Relaxed structures: amorphous Ta65Hf35 oxide

A learned potential made each cell by melting and quenching, and DFT then relaxed it at 0 K.

A cell of the glass, with its volume free (Hf10O70Ta20), relaxed in r2SCAN+rVV10:
100
Lattice="11.1639 0 0 0 11.1639 0 0 0 11.1639" pbc="T T T"
O 5 5.07 0.084
Hf 2.756 1.756 0.249
Ta 3.716 9.191 0.163
O 2.699 3.753 0.308
Hf 11.106 9.081 0.28
Hf 10.632 1.295 0.616
Ta 8.251 7.376 0.585
O 8.223 9.333 0.647
O 1.946 9.132 0.651
O 7.212 5.678 0.821
O 4.578 7.54 0.85
Ta 5.808 2.584 0.92
O 6.637 0.98 1.203
Ta 2.17 5.208 1.482
O 1.307 1.797 1.656
Ta 5.502 6.131 1.725
Hf 6.426 10.118 1.676
O 0.318 4.66 1.762
O 4.49 9.976 1.78
O 10.889 10.653 1.794
O 4.104 2.112 1.852
O 6.802 7.92 2.097
O 5.965 3.83 2.326
O 8.936 6.55 2.32
O 10.999 8.116 2.307
O 10.086 2.123 2.414
O 3.914 5.382 2.453
O 1.687 6.434 2.947
Ta 0.436 2.88 3.181
Hf 10.794 6.113 3.175
O 7.246 10.843 3.342
O 2.308 3.82 3.431
Ta 10.702 9.665 3.365
Hf 4.463 3.235 3.699
O 6.176 6.096 3.703
Ta 7.899 7.273 3.861
O 8.913 8.909 3.856
O 10.791 4.316 4.212
O 1.019 9.838 4.424
O 0.787 1.632 4.507
O 10 11.09 4.606
O 3.989 1.576 4.763
O 6.166 3.004 4.826
Hf 2.313 5.623 4.782
O 9.115 6.291 4.808
O 0.43 6.6 5.021
Ta 8.086 10.976 4.989
O 4.241 4.784 5.054
O 6.542 7.933 5.173
Ta 5.423 6.248 5.625
O 8.194 1.51 5.679
O 6.04 10.814 5.654
Ta 0.652 0.183 5.775
O 3.532 7.015 5.774
Ta 4.23 0.321 6.107
O 1.37 4.586 6.133
Ta 7.454 3.277 6.155
O 9.183 4.072 6.231
O 2.433 10.959 6.151
Ta 10.715 5.246 6.306
O 8.108 9.629 6.322
O 6.661 5.13 6.361
O 4.338 9.504 6.715
Ta 6.278 9.151 6.826
O 10.82 10.248 6.978
O 0.882 1.604 7.1
O 10.394 6.864 7.333
O 5.5 7.402 7.336
O 1.593 8.438 7.273
Ta 3.296 7.926 7.684
O 4.51 0.991 7.8
O 7.015 2.672 7.837
Ta 10.824 8.606 7.959
O 11.074 4.399 8.095
O 2.915 6.257 8.388
O 6.501 10.077 8.434
O 9.895 2.096 8.544
Ta 0.663 2.745 8.525
O 9.118 9.001 8.748
O 5.266 5.013 8.818
O 2.433 3.386 8.893
O 8.263 4.623 9.139
Ta 8.364 2.676 9.406
O 3.746 8.696 9.417
Hf 5.298 0.424 9.564
O 0.52 8.774 9.586
O 7.381 0.936 9.712
Hf 3.423 4.904 9.749
Hf 8.101 10.188 9.916
Ta 6.685 5.281 9.975
O 7.29 7.17 10.08
O 0.894 1.772 10.303
O 4.683 2.164 10.477
O 3.537 11.11 10.628
O 6.898 3.42 10.734
O 9.991 10.79 10.662
O 5.994 10.04 10.798
O 9.32 2.526 11.039
O 2.337 6.19 11.103
O 9.996 7.399 11.161
